Relaxed structures: amorphous SiO2/HfO2 with an oxide layer of 75% U and 25% Ac

Each slab has the added oxide between SiO2 below and HfO2 above. Learned potentials melted, quenched and relaxed it. DFT then relaxed only its middle, for up to 12 steps.

A slab (Ac2Hf24O117Si24U6), relaxed in r2SCAN:
173
Lattice="10.5 0 0 0 10.5 0 0 0 30" pbc="T T F"
O 7.487 4.775 5.02
O 4.785 4.361 5.129
O 6.222 2.207 5.292
O 2.153 3.563 5.489
O 9.976 4.324 5.453
O 9.567 6.902 5.485
Si 6.265 3.812 5.578
O 1.538 8.068 5.705
O 0.274 1.742 5.779
Si 8.825 5.439 5.783
O 8.296 1.01 5.946
O 9.984 9.557 5.874
O 6.051 10.086 5.852
Si 0.625 3.317 6.023
Si 3.409 4.463 6.012
O 2.889 5.972 6.034
O 4.306 8.141 6.109
Si 10.488 8.053 6.223
Si 6.728 1.001 6.276
Si 9.77 0.587 6.367
Si 2.859 7.511 6.474
Si 5.507 8.925 6.855
O 6.395 3.799 7.199
O 8.242 5.737 7.269
O 6.797 7.999 7.293
O 3.838 4.085 7.546
O 0.604 3.731 7.578
O 6.477 1.127 7.904
O 0.049 7.833 7.875
O 9.853 0.628 7.973
Si 7.15 6.618 8.086
O 2.609 7.785 8.057
Si 5.287 4.387 8.208
O 4.895 9.647 8.174
O 5.663 5.964 8.274
Si 1.301 8.466 8.752
O 1.343 10.106 8.925
Si 5.581 0.338 8.967
Si 0.942 3.462 9.185
Si 0.073 0.577 9.363
O 4.424 1.328 9.455
O 2.463 2.981 9.586
O 7.729 6.73 9.554
O 5.571 3.819 9.736
O 0.202 2.138 9.761
O 0.573 4.807 10.022
O 6.439 10.191 10.172
O 1.178 8.016 10.265
Si 3.294 1.9 10.437
O 9.62 10.462 10.481
Si 7.977 6.758 11.147
O 2.658 0.619 11.204
Si 5.647 3.235 11.25
O 8.843 8.102 11.291
O 6.535 1.88 11.48
Si 0.132 5.333 11.523
O 9.035 5.548 11.516
O 4.099 2.7 11.627
Si 6.459 0.265 11.689
Si 9.213 9.565 11.741
Si 1.232 8.181 11.861
O 6.672 6.84 12.037
O 0.878 6.645 12.21
O 2.761 8.68 12.289
Si 3.324 10.249 12.438
O 7.843 10.235 12.409
O 5.004 10.267 12.361
O 5.873 4.151 12.54
O 0.158 9.251 12.511
O 0.725 4.242 12.567
O 3.376 5.166 12.988
O 0.264 1.428 13.222
Si 1.952 4.655 13.565
Ac 5.111 6.816 13.74
O 2.774 0.302 13.82
Hf 4.495 3.412 13.891
O 2.447 3.174 14.138
O 8.082 3.828 14.587
U 1.099 1.357 14.781
O 1.518 5.619 14.767
O 5.097 1.85 14.937
O 5.001 4.739 15.214
O 9.275 1.603 15.38
O 7.135 7.222 15.367
O 6.73 9.997 15.848
O 0.179 10.129 16.083
O 2.315 1.358 16.229
U 8.61 3.479 16.245
O 0.504 3.332 16.314
O 9.472 5.59 16.28
O 4.288 7.07 16.279
O 4.049 9.747 16.448
Hf 8.557 0.127 16.461
Hf 0.956 5.509 16.63
U 5.333 0.726 16.677
O 6.981 5.044 16.923
O 7.15 1.69 17.025
O 2.972 4.262 16.986
U 7.895 6.852 17.047
O 8.879 8.631 17.113
Hf 4.793 5.344 17.166
O 0.925 7.404 17.181
Hf 0.433 9.147 17.783
Hf 4.134 8.293 17.898
U 2.09 2.749 17.973
O 4.294 1.985 18.069
O 8.971 3.457 18.133
O 5.914 7.089 18.25
O 9.25 0.458 18.314
O 5.569 9.867 18.547
O 0.952 4.78 18.591
O 3.383 6.343 18.581
O 2.37 9.255 18.593
O 1.304 1.236 18.674
O 8.807 6.351 18.947
O 5.542 4.661 19.072
O 9.801 8.887 19.672
O 2.761 3.503 19.818
Hf 2.192 5.595 20.006
Hf 9.441 0.456 20.235
Hf 5.67 6.322 20.187
O 4.416 8.096 20.23
U 9.076 4.004 20.291
O 10.181 2.409 20.444
Ac 4.967 2.782 20.437
O 7.604 2.823 20.39
O 1.564 7.469 20.522
Hf 5.859 9.532 20.506
Hf 9.098 7.337 20.639
O 7.152 7.906 20.628
Hf 2.37 9.242 20.618
O 7.549 0.137 21.01
O 0.066 5.431 20.99
O 4.111 0.09 21.053
O 4.055 5.453 21.111
O 7.588 5.456 21.064
O 0.735 10.44 21.089
O 2.271 3.988 22.72
O 5.773 3.985 22.718
O 9.268 3.987 22.717
O 2.275 9.238 22.724
O 5.769 9.236 22.718
O 9.27 9.236 22.721
O 2.271 1.265 22.916
O 5.769 1.264 22.917
O 9.271 1.263 22.915
O 2.272 6.516 22.915
O 5.771 6.513 22.912
O 9.271 6.515 22.915
Hf 0.521 0.152 23.205
Hf 4.02 0.151 23.206
Hf 7.519 0.151 23.203
Hf 0.52 5.403 23.202
Hf 4.021 5.401 23.201
Hf 7.52 5.401 23.201
Hf 2.271 2.739 24.305
Hf 5.77 2.739 24.305
Hf 9.27 2.739 24.302
Hf 2.273 7.987 24.307
Hf 5.771 7.988 24.303
Hf 9.271 7.988 24.306
O 0.52 1.593 24.73
O 4.019 1.592 24.732
O 7.521 1.593 24.727
O 0.518 4.035 24.676
O 4.022 4.034 24.677
O 7.521 4.035 24.679
O 0.522 6.842 24.729
O 4.022 6.84 24.727
O 7.521 6.842 24.727
O 0.52 9.284 24.68
O 4.024 9.283 24.683
O 7.518 9.284 24.677

A slab (Ac2Hf24O117Si24U6), relaxed in r2SCAN:
173
Lattice="10.5 0 0 0 10.5 0 0 0 31" pbc="T T F"
O 8.751 1.072 5.488
O 0.899 1.515 5.604
O 9.747 3.645 5.695
O 7.981 8.925 5.765
O 6.188 0.344 5.965
O 3.649 1.097 6.019
O 9.071 6.394 5.972
Si 9.928 2.061 6.075
Si 7.746 10.481 6.205
O 7.373 4.471 6.344
Si 8.949 4.845 6.477
Si 2.13 1.106 6.603
Si 8.864 7.868 6.647
O 10.311 8.581 6.726
Si 5.07 1.144 6.818
O 5.533 2.681 6.984
O 1.906 10.106 7.179
Si 6.373 3.944 7.494
O 9.815 1.931 7.704
O 2.064 2.247 7.736
O 8.029 0.079 7.811
O 5.334 5.141 7.835
Si 0.784 9.171 7.863
O 9.45 4.824 8.034
O 8.181 7.773 8.132
O 4.922 0.519 8.318
O 1.421 7.861 8.548
Si 9.256 0.728 8.643
O 7.304 3.575 8.788
O 10.433 10.126 8.875
O 3.167 4.187 8.985
Si 4.35 5.271 9.104
Si 2.384 2.801 9.2
O 3.718 6.763 9.183
Si 8.434 4.634 9.299
Si 2.655 7.9 9.61
O 3.215 9.414 9.562
Si 4.092 0.268 9.677
O 7.745 5.983 9.833
Si 7.991 7.596 9.751
O 8.771 1.315 10.049
O 3.244 1.624 9.97
O 1.029 2.957 10.015
O 6.634 8.366 10.349
O 5.214 4.796 10.417
O 9.173 3.944 10.547
O 0.763 5.491 10.703
O 9.182 8.088 10.678
Si 0.234 3.995 10.934
O 5.083 10.478 10.917
O 2.136 7.646 11.122
O 6.575 2.497 11.206
Si 7.877 1.542 11.375
Si 6.251 9.496 11.45
Si 5.786 3.876 11.62
O 7.505 10.496 11.774
Si 1.503 6.339 11.886
O 2.683 5.339 12.368
O 4.496 3.443 12.532
O 0.414 3.533 12.464
O 8.782 2.015 12.619
O 6.767 4.719 12.591
Ac 9.957 8.844 12.748
O 5.853 8.97 12.947
O 0.525 6.846 13.016
Si 3.547 4.449 13.375
O 3.228 9.317 13.433
Si 9.879 2.851 13.496
O 4.474 5.534 14.188
O 9.114 3.997 14.343
O 0.16 1.821 14.444
O 2.721 3.6 14.48
Hf 7.281 4.58 14.471
O 8.376 7.621 14.586
U 4.584 9.559 14.569
O 8.84 10.199 14.696
O 0.777 9.184 15.028
O 6.419 3.064 15.302
O 2.545 7.081 15.436
Si 4.008 6.356 15.529
O 5.08 7.623 15.561
O 6.087 10.16 15.771
U 10.055 0.378 15.94
O 6.953 5.901 15.943
Si 1.887 8.48 15.996
O 3.172 9.52 16.069
O 4.154 1.874 16.224
U 7.609 7.881 16.235
U 2.62 3.012 16.494
Hf 6.445 1.602 16.572
O 8.36 1.372 16.662
O 1.149 4.186 16.732
O 4.011 5.211 16.69
O 1.039 1.085 16.86
O 8.338 4.13 17.239
O 9.091 9.156 17.28
O 9.369 6.617 17.354
O 1.197 8.275 17.43
O 6.8 7.676 17.932
U 9.84 4.742 18.142
Ac 6.002 4.948 18.103
O 6.346 2.45 18.366
O 2.943 2.837 18.472
O 10.238 2.874 18.607
Hf 10.143 8.022 18.643
O 0.557 5.709 19.459
O 8.102 5.713 19.633
O 5.378 9.303 19.805
O 5.14 6.368 19.898
O 8.382 0.781 20.046
O 8.558 8.522 20.03
O 1.333 0.773 20.089
O 1.037 8.444 20.067
Hf 6.589 7.826 20.173
O 4.792 1.441 20.34
Hf 6.765 2.129 20.348
Hf 10.113 1.912 20.376
Hf 2.869 2.188 20.415
O 8.614 3.212 20.915
O 6.206 3.961 20.974
O 3.341 4.062 20.963
O 1.011 3.232 21.125
Hf 8.205 5.066 21.508
Hf 1.387 5.151 21.465
Hf 4.915 10.22 21.515
Hf 4.765 5.339 21.554
U 1.376 9.595 21.628
Hf 8.394 9.936 21.633
O 3.237 8.979 21.667
O 6.641 8.938 21.897
O 10.058 5.852 22.012
O 6.643 6.32 22.042
O 10.052 0.852 22.109
O 3.055 0.966 22.098
O 6.671 0.972 22.052
O 2.978 6.272 22.099
O 10.118 8.866 22.142
O 1.349 5.036 23.732
O 4.841 5.028 23.73
O 8.342 5.029 23.727
O 1.341 10.285 23.727
O 4.843 10.28 23.725
O 8.347 10.279 23.726
O 1.344 2.313 23.918
O 4.844 2.306 23.922
O 8.346 2.305 23.921
O 1.346 7.561 23.921
O 4.844 7.555 23.924
O 8.346 7.555 23.922
Hf 3.092 1.194 24.207
Hf 6.593 1.192 24.209
Hf 10.096 1.193 24.211
Hf 3.094 6.442 24.216
Hf 6.594 6.442 24.213
Hf 10.096 6.444 24.211
Hf 1.345 3.779 25.313
Hf 4.843 3.777 25.313
Hf 8.345 3.777 25.311
Hf 1.345 9.031 25.311
Hf 4.845 9.029 25.309
Hf 8.346 9.028 25.31
O 3.092 2.629 25.737
O 6.595 2.629 25.735
O 10.096 2.63 25.739
O 3.094 5.072 25.692
O 6.593 5.07 25.685
O 10.092 5.071 25.683
O 3.094 7.882 25.74
O 6.595 7.88 25.736
O 10.096 7.88 25.738
O 3.093 10.323 25.68
O 6.594 10.321 25.682
O 10.093 10.322 25.686

A slab (Ac2Hf24O117Si24U6), relaxed in r2SCAN:
173
Lattice="10.5 0 0 0 10.5 0 0 0 31" pbc="T T F"
O 8.5 3.417 5.211
O 6.526 1.433 5.73
Si 7.221 2.867 6.131
O 3.839 0.305 6.3
O 5.876 3.805 6.344
Si 9.366 3.855 6.601
Si 5.399 0.698 6.696
O 0.466 3.497 6.821
O 9.153 5.465 6.753
O 6.089 9.77 6.964
O 1.533 9.385 7.151
Si 2.679 0.043 7.447
O 3.312 3.668 7.444
O 8.234 2.994 7.483
O 7.688 7.738 7.541
O 1.906 1.447 7.679
Si 1.785 3.06 7.746
Si 4.943 3.433 7.655
O 5.182 1.82 7.886
Si 8.811 6.591 7.874
O 10.291 7.312 8.066
Si 6.584 8.789 8.131
Si 1.046 8.331 8.329
O 5.672 4.279 8.834
O 2.461 7.602 8.773
O 5.242 8.067 8.754
O 3.459 9.999 8.793
O 8.081 5.749 9.072
O 1.367 3.552 9.242
O 7.314 9.8 9.18
Si 3.756 8.474 9.325
O 0.505 9.265 9.543
Si 6.904 4.791 9.763
O 7.727 3.597 10.515
O 3.713 3.815 10.486
Si 2.132 3.428 10.664
Si 7.652 9.545 10.811
O 5.902 5.44 10.915
O 3.58 8.664 10.939
O 2.016 1.846 11.053
O 9.065 8.769 11.064
Si 0.152 9.072 11.081
O 3.291 6.251 11.218
Si 4.349 5.044 11.314
O 9.971 2.354 11.364
O 7.688 0.468 11.565
O 1.081 7.841 11.632
O 6.605 8.658 11.698
Si 8.675 3.22 11.761
O 1.467 4.32 11.8
Si 2.705 7.625 11.825
O 0.467 10.422 11.897
Si 0.737 1.508 11.973
O 9.082 4.65 12.506
O 4.324 4.6 12.894
O 8.012 2.468 13.026
O 8.005 6.902 13.061
Si 6.683 7.884 13.135
Si 7.689 0.878 13.154
O 3.864 1.645 13.242
O 5.362 6.92 13.156
O 2.835 7.694 13.445
O 1.049 1.982 13.518
Si 8.188 5.433 13.651
O 8.952 0.057 13.878
Si 5.209 5.499 13.873
O 6.404 0.689 14.033
Ac 0.848 4.621 13.967
O 6.698 4.784 13.957
O 6.686 8.573 14.558
O 1.008 9.71 14.599
U 2.936 1.517 14.722
Si 9.968 10.046 15.037
O 8.883 5.197 15.088
O 2.781 3.693 15.255
O 3.708 9.746 15.26
O 4.843 5.541 15.432
U 2.487 8.282 15.453
O 1.871 6.358 15.616
O 9.428 8.699 15.797
O 7.018 2.638 15.853
O 0.164 3.365 16.148
Ac 6.462 10.211 16.121
O 9.874 0.729 16.198
O 1.958 1.177 16.283
O 4.546 1.5 16.394
U 6.995 4.33 16.401
Hf 3.241 5.113 16.754
O 1.389 8.682 17.139
O 3.84 7.375 17.185
U 0.284 2.143 17.468
O 4.884 4.015 17.492
O 7.088 5.76 17.518
O 2.321 3.186 17.741
Hf 10.015 8.257 17.654
O 8.694 3.639 17.782
U 4.01 2.203 18.213
O 9.554 6.381 18.185
O 5.037 9.46 18.329
O 8.747 9.631 18.273
O 2.268 5.612 18.453
O 0.924 0.784 18.647
Si 4.168 8.103 18.616
O 5.727 1.544 18.817
U 8.693 4.961 19.364
O 0.243 3.325 19.698
O 2.949 8.63 19.655
O 4.876 7.167 19.756
O 3.521 0.72 19.922
O 7.209 3.795 19.933
O 0.121 8.618 19.86
O 3.471 3.42 19.977
Hf 1.767 4.774 20.112
O 6.97 8.858 20.148
Hf 5.609 10.361 20.209
Hf 8.767 9.801 20.251
Hf 1.688 10.196 20.35
O 7.481 0.84 20.582
O 10.409 5.698 20.619
O 7.952 6.215 20.706
O 10.199 0.575 20.884
O 2.083 6.329 21.402
Hf 0.229 7.448 21.545
Hf 3.683 7.512 21.479
Hf 3.609 2.254 21.618
Hf 0.143 2.382 21.58
Hf 6.893 2.582 21.556
Hf 6.681 7.453 21.584
O 5.306 1.181 21.721
O 1.885 1.131 21.771
O 5.146 9.033 21.913
O 8.829 3.304 21.998
O 1.77 3.642 21.998
O 8.902 8.57 21.958
O 1.764 8.856 21.977
O 5.252 3.606 22.083
O 5.176 6.377 22.104
O 3.538 2.447 23.676
O 0.04 2.454 23.674
O 7.034 2.45 23.678
O 0.039 7.704 23.675
O 3.539 7.698 23.667
O 7.039 7.702 23.671
O 0.037 4.981 23.872
O 3.538 4.972 23.863
O 7.04 4.977 23.866
O 0.04 10.23 23.861
O 3.54 10.225 23.869
O 7.041 10.229 23.864
Hf 1.786 3.862 24.158
Hf 5.289 3.858 24.157
Hf 8.79 3.864 24.159
Hf 1.789 9.112 24.153
Hf 5.29 9.112 24.153
Hf 8.79 9.113 24.154
Hf 0.041 1.197 25.256
Hf 3.539 1.196 25.26
Hf 7.04 1.195 25.259
Hf 3.54 6.446 25.25
Hf 7.04 6.448 25.254
Hf 0.04 6.451 25.26
O 1.785 2.489 25.632
O 5.285 2.491 25.636
O 8.791 2.489 25.629
O 1.791 7.741 25.626
O 5.288 7.74 25.625
O 8.789 7.743 25.627
O 1.788 0.047 25.682
O 5.292 0.049 25.681
O 8.79 0.047 25.682
O 1.791 5.3 25.683
O 5.289 5.299 25.677
O 8.787 5.301 25.688

A slab (Ac2Hf24O117Si24U6), relaxed in r2SCAN:
173
Lattice="10.5 0 0 0 10.5 0 0 0 30" pbc="T T F"
O 1.021 2.878 5.119
O 8.848 3.365 5.098
O 9.662 0.844 5.249
O 8.934 8.699 5.246
O 3.728 3.622 5.284
O 1.872 5.429 5.305
O 8.555 5.945 5.328
O 5.6 1.878 5.587
Si 10.038 2.383 5.638
O 6.349 4.383 5.58
Si 2.183 3.877 5.714
Si 7.954 4.515 5.845
O 3.03 7.819 5.933
Si 5.149 3.364 6.032
Si 9.135 7.288 6.047
Si 8.817 10.15 5.981
O 4.617 9.996 6.101
O 7.244 10.468 6.097
O 0.26 7.228 6.225
Si 1.817 6.752 6.26
Si 5.798 0.552 6.477
Si 4.233 8.568 6.767
O 5.679 7.827 6.962
O 10.024 2.492 7.266
O 2.139 3.711 7.335
O 8.223 7.359 7.406
O 8.171 4.303 7.46
O 9.385 9.998 7.482
O 4.959 3.397 7.66
O 2.187 6.271 7.772
O 5.723 0.973 8.059
Si 6.803 7.678 8.131
Si 9.48 3.697 8.208
O 0.044 4.913 8.311
O 3.749 8.803 8.281
O 1.15 9.013 8.279
Si 1.66 4.864 8.367
Si 5.508 2.39 8.802
Si 10.202 9.527 8.763
O 6.874 8.915 9.239
O 6.219 6.661 9.308
Si 2.426 8.765 9.264
O 9.327 3.008 9.611
O 10.206 0.39 9.675
O 6.805 2.892 9.651
O 9.764 8.335 9.784
O 4.373 2.198 9.906
O 2.078 4.388 9.876
O 1.792 7.582 10.243
O 2.791 9.928 10.343
Si 6.226 7.915 10.405
Si 9.852 1.723 10.46
Si 0.301 7.821 10.974
O 4.821 8.43 11.006
O 0.741 2.304 11.059
Si 7.422 2.879 11.168
Si 1.819 3.515 11.22
O 8.498 1.637 11.409
Si 4.513 2.007 11.502
O 10.236 6.441 11.624
Si 3.814 9.582 11.573
O 8.19 4.219 11.704
O 7.139 7.54 11.673
O 4.656 0.449 11.831
O 3.166 2.848 11.896
O 5.977 2.669 12.047
O 0.428 9.028 12.051
O 1.381 4.334 12.545
O 3.063 9.153 12.921
U 9.607 5.007 13.071
Si 6.842 7.175 13.224
O 5.445 6.364 13.407
O 1.728 1.14 13.639
O 8.058 6.253 13.75
U 1.233 9.798 13.896
O 4.116 1.968 13.959
O 6.678 8.543 14.073
O 0.013 3.09 14.206
Hf 2.212 3.136 14.219
O 7.827 3.251 14.206
O 3.851 4.437 14.211
O 0.048 5.719 14.399
O 9.534 0.294 14.46
U 5.768 2.746 14.603
Si 4.732 5.722 14.72
O 0.501 8.336 14.667
O 6.771 0.964 14.805
U 9.155 2.013 15.39
O 5.929 4.908 15.552
O 3.967 6.792 15.641
U 7.126 9.559 15.826
O 2.305 9.67 15.952
O 8.607 8.383 16.061
O 2.183 3.447 16.246
O 4.838 2.357 16.288
O 0.262 1.482 16.419
O 9.495 3.909 16.605
O 5.272 9.3 16.628
O 7.262 2.872 16.711
Hf 3.459 8.309 16.793
O 8.268 0.3 16.906
Ac 0.042 9.448 17.227
U 7.406 4.699 17.288
O 7.055 6.637 17.573
Hf 0.609 3.18 17.749
O 1.692 7.516 17.664
Hf 3.865 3.138 17.822
O 5.775 4.225 18.4
O 2.224 2.12 18.473
O 9.801 2.06 18.746
O 3.817 7.972 18.82
O 3.472 4.832 18.936
O 0.735 4.793 19.033
O 9.236 8.389 19.024
O 4.557 1.776 19.123
O 8.441 5.218 19.127
Hf 2.275 6.425 19.277
Hf 7.561 7.265 19.489
O 6.457 8.969 19.859
O 0.866 10.217 20.064
Hf 2.866 1.504 20.349
Hf 9.891 5.044 20.547
O 5.961 6.513 20.459
O 0.784 6.888 20.537
Ac 6.4 1.157 20.565
Hf 10.114 1.479 20.596
Hf 5.024 4.667 20.571
Hf 4.718 8.284 20.576
Hf 10.274 8.66 20.692
O 1.226 2.456 20.83
O 6.396 3.407 20.877
O 3.828 10.203 21.04
O 9.102 3.23 21.132
O 3.48 6.654 21.07
O 8.807 6.793 21.118
O 8.887 10.282 21.142
O 3.671 3.158 21.187
O 4.905 1.448 22.784
O 10.152 1.446 22.764
O 4.903 4.947 22.783
O 10.152 4.941 22.768
O 4.905 8.443 22.782
O 10.153 8.446 22.766
O 2.377 1.445 22.971
O 7.623 1.442 22.968
O 2.378 4.941 22.974
O 7.623 4.943 22.961
O 2.379 8.446 22.973
O 7.624 8.442 22.958
Hf 8.741 3.193 23.246
Hf 8.743 6.692 23.246
Hf 8.741 10.192 23.245
Hf 3.495 3.192 23.269
Hf 3.495 6.694 23.267
Hf 3.493 10.195 23.266
Hf 0.9 1.442 24.354
Hf 6.159 1.441 24.365
Hf 0.904 4.94 24.356
Hf 6.16 4.942 24.363
Hf 0.904 8.443 24.354
Hf 6.161 8.44 24.361
O 4.865 3.196 24.743
O 10.11 3.192 24.721
O 4.864 6.694 24.742
O 10.111 6.693 24.72
O 4.864 10.195 24.738
O 10.108 10.198 24.72
O 2.052 3.19 24.79
O 7.308 3.193 24.779
O 2.05 6.693 24.783
O 7.309 6.692 24.777
O 2.049 10.193 24.787
O 7.307 10.187 24.779

A slab (Ac2Hf24O117Si24U6), relaxed in r2SCAN:
173
Lattice="10.5 0 0 0 10.5 0 0 0 31" pbc="T T F"
O 0.058 4.29 5.464
O 0.013 8.662 5.456
O 8.322 10.027 5.535
O 9.067 2.102 5.573
O 1.52 6.485 5.707
O 8.272 7.332 5.73
O 2.605 4.09 5.829
O 2.578 8.879 5.796
O 6.614 1.457 5.854
O 8.034 4.657 5.927
Si 9.26 3.594 6.133
Si 9.034 8.709 6.106
Si 8.101 0.973 6.209
Si 1.323 4.971 6.204
Si 1.286 8.006 6.185
O 4.821 10.1 6.22
O 4.25 2.17 6.313
O 4.728 7.453 6.35
Si 3.943 8.838 6.646
Si 5.319 1.043 6.709
Si 3.852 3.66 6.742
O 4.949 4.838 6.652
Si 8.076 6.075 6.734
Si 5.199 6.271 7.356
O 6.773 6.34 7.617
O 9.126 8.83 7.73
O 8.233 0.871 7.832
O 9.481 3.463 7.75
O 1.112 4.947 7.832
O 9.29 6.03 7.815
O 1.049 8.034 7.797
O 3.565 8.89 8.225
O 5.707 0.946 8.3
O 3.523 3.583 8.302
Si 10.117 4.784 8.454
Si 10.39 8.672 8.733
O 4.507 6.543 8.804
Si 7.152 0.854 9.051
O 1.491 1.993 9.079
O 0.467 10.064 9.347
Si 2.745 2.939 9.495
Si 3.665 7.749 9.499
O 7.445 2.167 10.014
O 9.912 4.66 9.992
O 10.009 7.75 9.998
O 7.195 10.082 10.047
Si 0.761 0.959 10.102
O 3.775 2.009 10.324
O 2.202 4.171 10.338
O 2.478 6.877 10.301
O 9.863 1.532 10.623
O 4.367 8.557 10.732
Si 8.525 2.15 11.246
Si 2.243 5.51 11.215
O 1.713 0.874 11.429
Si 9.768 4.917 11.569
Si 9.623 7.737 11.573
Si 7.452 9.986 11.648
Si 3.213 1.459 11.742
O 8.94 6.281 11.888
O 8.606 8.931 11.912
O 8.91 3.559 11.995
O 0.788 5.378 11.966
Si 4.569 9.212 12.209
O 4.069 0.233 12.267
O 7.891 0.969 12.251
O 3.418 5.311 12.312
O 0.401 8.061 12.505
O 6.181 9.424 12.476
O 3.358 2.688 12.751
Si 3.855 4.117 13.35
O 3.862 8.451 13.45
O 5.43 4.295 13.662
O 0.284 4.09 14.227
O 2.163 6.594 14.307
U 1.128 8.138 14.474
O 3.097 4.155 14.793
O 0.599 9.883 14.917
O 6.14 7.971 15.024
O 5.436 2.017 15.077
O 2.199 1.574 15.222
O 8.65 8.421 15.211
O 10.494 6.632 15.449
Ac 7.08 10.47 15.384
Hf 6.215 4.146 15.498
O 7.643 5.609 15.472
U 4.396 7.798 15.544
U 1.153 4.689 15.655
O 4.535 10.061 16.019
O 7.853 2.97 16.199
O 4.905 5.7 16.234
O 2.567 8.364 16.174
U 3.835 1.789 16.324
O 9.138 0.386 16.527
Hf 0.599 0.909 16.495
O 0.161 2.85 16.543
U 8.577 7.009 16.55
O 2.064 5.643 17.039
O 5.281 3.358 17.14
O 2.755 3.266 17.377
O 2.282 0.54 17.459
O 9.632 5.184 17.498
O 4.697 7.974 17.596
O 7.099 9.318 17.558
O 9.691 8.217 17.845
U 8.964 3.021 17.874
Hf 3.98 4.773 17.897
O 7.146 6.652 18.134
Hf 3.567 9.642 18.059
O 4.683 1.035 18.29
O 10.359 1.098 18.52
Hf 8.793 10.081 18.52
O 7.679 1.357 18.669
O 7.305 3.858 18.785
O 2.045 8.82 19.046
Hf 6.119 8.251 19.121
O 3.351 6.175 19.221
Ac 0.902 6.57 19.236
Hf 5.948 2.204 19.501
O 9.83 3.279 19.685
O 4.797 4.061 19.702
Hf 7.545 5.546 19.89
O 4.46 9.301 19.868
O 7.737 8.86 20.035
O 9.188 6.55 20.237
O 5.945 6.669 20.399
O 9.65 10.182 20.422
Hf 10.257 1.52 20.799
Hf 4.072 5.722 21.016
Hf 2.63 9.198 20.977
O 6.243 1.325 21.12
O 1.558 0.53 21.185
O 0.709 8.132 21.336
Hf 9.223 8.317 21.348
O 7.248 4.372 21.422
O 2.533 4.603 21.436
O 3.048 7.38 21.765
O 8.81 1.74 22.332
O 0.637 2.471 22.542
O 3.499 10.086 22.622
O 0.356 5.765 22.824
O 8.569 6.805 22.821
O 5.152 6.019 22.937
O 8.741 9.635 22.877
O 6.057 9.393 23.018
Hf 1.946 0.842 23.218
Hf 1.66 4.188 23.183
Hf 6.644 4.5 23.204
Hf 7.086 0.739 23.286
O 5.949 2.578 23.359
Hf 1.552 7.449 23.44
O 1.094 9.418 23.555
O 2.973 2.738 23.71
Hf 7.224 7.922 23.966
Hf 9.643 2.424 24.129
O 2.588 5.644 24.189
O 8.277 3.919 24.25
Hf 9.432 5.731 24.346
Hf 4.432 9.558 24.421
O 3.135 7.972 24.647
Hf 9.816 9.702 24.587
O 0.464 0.974 24.739
O 7.154 5.995 24.652
O 8.466 0.88 24.794
Hf 4.559 2.329 24.792
O 0.24 4.112 24.771
Hf 4.442 6.232 24.752
O 0.015 7.391 24.832
O 5.75 0.639 24.912
O 3.237 0.621 24.951
O 5.521 7.944 25.185
O 4.889 4.279 25.266
O 8.283 8.68 25.359
